Relaxed structures: Sb(0001) on CeO2(111) (fluorite structure)

The metal film is strained to fit the substrate, and the learned potential PET-MAD placed it. DFT then relaxed the substrate's upper half and the film's two nearest planes, with the rest of the film rigid.

The substrate's slab alone (27 Ce and 54 O atoms), relaxed in r2SCAN+rVV10:
81
Lattice="5.7499 9.959 0 -11.4997 0 0 0 0 30.6593" pbc="T T F"
O -7.668 2.213 5.5
O -3.835 2.213 5.5
O -0.001 2.213 5.5
O -5.751 5.532 5.5
O -1.918 5.532 5.5
O 1.915 5.532 5.5
O -3.835 8.852 5.5
O -0.001 8.852 5.5
O 3.832 8.852 5.5
Ce -9.585 1.107 6.263
Ce -5.751 1.107 6.263
Ce -1.918 1.107 6.263
Ce -7.668 4.426 6.263
Ce -3.835 4.426 6.263
Ce -0.002 4.426 6.263
Ce -5.751 7.746 6.263
Ce -1.918 7.746 6.263
Ce 1.915 7.746 6.263
O -7.668 0 7.05
O -3.835 0 7.05
O -0.001 0 7.05
O -5.751 3.319 7.05
O -1.918 3.319 7.05
O 1.915 3.319 7.05
O -3.834 6.639 7.05
O -0.001 6.639 7.05
O 3.832 6.639 7.05
O -9.584 1.106 8.576
O -5.751 1.106 8.576
O -1.918 1.106 8.576
O -7.668 4.426 8.576
O -3.834 4.426 8.576
O -0.001 4.426 8.576
O -5.751 7.745 8.576
O -1.918 7.745 8.576
O 1.915 7.745 8.576
Ce -7.667 0 9.373
Ce -3.833 0 9.373
Ce 0 0 9.373
Ce -5.75 3.32 9.373
Ce -1.917 3.32 9.373
Ce 1.917 3.32 9.373
Ce -3.833 6.639 9.373
Ce 0 6.639 9.373
Ce 3.833 6.639 9.373
O -7.668 2.212 10.169
O -3.834 2.212 10.169
O -0.001 2.212 10.169
O -5.751 5.532 10.169
O -1.918 5.532 10.169
O 1.915 5.532 10.169
O -3.834 8.852 10.169
O -0.001 8.852 10.169
O 3.832 8.852 10.169
O -7.668 -0.001 11.693
O -3.835 -0.001 11.693
O -0.001 -0.001 11.693
O -5.751 3.319 11.693
O -1.918 3.319 11.693
O 1.915 3.319 11.693
O -3.835 6.639 11.693
O -0.001 6.639 11.693
O 3.832 6.639 11.693
Ce -7.668 2.213 12.481
Ce -3.835 2.213 12.481
Ce -0.002 2.213 12.481
Ce -5.752 5.532 12.481
Ce -1.919 5.532 12.481
Ce 1.915 5.532 12.481
Ce -3.835 8.852 12.481
Ce -0.002 8.852 12.481
Ce 3.831 8.852 12.481
O -9.585 1.106 13.244
O -5.751 1.106 13.244
O -1.918 1.106 13.244
O -7.668 4.426 13.244
O -3.835 4.426 13.244
O -0.001 4.426 13.244
O -5.751 7.745 13.244
O -1.918 7.745 13.244
O 1.915 7.745 13.244

The strained film alone (42 Sb atoms), relaxed in r2SCAN+rVV10:
42
Lattice="5.7499 9.959 0 -11.4997 0 0 0 0 30.6593" pbc="T T F"
Sb -9.924 0.039 15.495
Sb -5.817 1.461 15.495
Sb -1.71 2.884 15.495
Sb 2.397 4.307 15.495
Sb -4.996 5.73 15.495
Sb -0.889 7.152 15.495
Sb 3.218 8.575 15.495
Sb -0.889 0.513 16.998
Sb -8.282 1.936 16.998
Sb -4.175 3.358 16.998
Sb -0.068 4.781 16.998
Sb -7.46 6.204 16.998
Sb -3.353 7.627 16.998
Sb 0.754 9.049 16.998
Sb -3.356 0.986 19.297
Sb 0.751 2.409 19.297
Sb -6.642 3.831 19.297
Sb -2.535 5.254 19.297
Sb 1.572 6.677 19.297
Sb -5.82 8.099 19.297
Sb -1.713 9.522 19.297
Sb -9.927 0.037 20.807
Sb -5.82 1.46 20.807
Sb -1.713 2.883 20.807
Sb 2.394 4.305 20.807
Sb -4.999 5.728 20.807
Sb -0.892 7.151 20.807
Sb 3.215 8.574 20.807
Sb -0.892 0.512 23.078
Sb -8.284 1.934 23.078
Sb -4.177 3.357 23.078
Sb -0.07 4.78 23.078
Sb -7.463 6.202 23.078
Sb -3.356 7.625 23.078
Sb 0.751 9.048 23.078
Sb -3.356 0.986 24.588
Sb 0.751 2.409 24.588
Sb -6.642 3.831 24.588
Sb -2.535 5.254 24.588
Sb 1.572 6.677 24.588
Sb -5.82 8.099 24.588
Sb -1.713 9.522 24.588
